Relaxed surfaces of HfS2 (P-3m1)

Miller indices refer to the conventional cell with roughly a = 3.6 Å, c = 6.1 Å. A slab's termination, or an adsorbate's site, needn't be the most stable one. Unless it was free, the lattice is the bulk crystal's, which may come from another functional.

A (0001) slab (3 Hf and 6 S atoms), relaxed in r2SCAN+D3(BJ):
9
Lattice="3.6293 0 0 -1.8147 3.1431 0 0 0 29.6297" pbc="T T F"
S 1.815 1.048 7.494
Hf 0 0 8.931
S 0 2.095 10.368
S 1.815 1.048 13.38
Hf 0 0 14.815
S 0 2.095 16.25
S 1.815 1.048 19.262
Hf 0 0 20.699
S 0 2.095 22.136

A (0001) slab (4 Hf and 8 S atoms), relaxed in r2SCAN+D3(BJ) with the first 4 atoms held:
12
Lattice="3.6293 0 0 -1.8147 3.1431 0 0 0 35.5085" pbc="T T F"
Hf 0 0 14.815
S 0 2.095 16.251
S 1.815 1.048 19.258
Hf 0 0 20.694
S 1.815 1.048 7.494
Hf 0 0 8.931
S 0 2.095 10.368
S 1.815 1.048 13.38
S 0 2.095 22.129
S 1.815 1.048 25.141
Hf 0 0 26.578
S 0 2.095 28.015
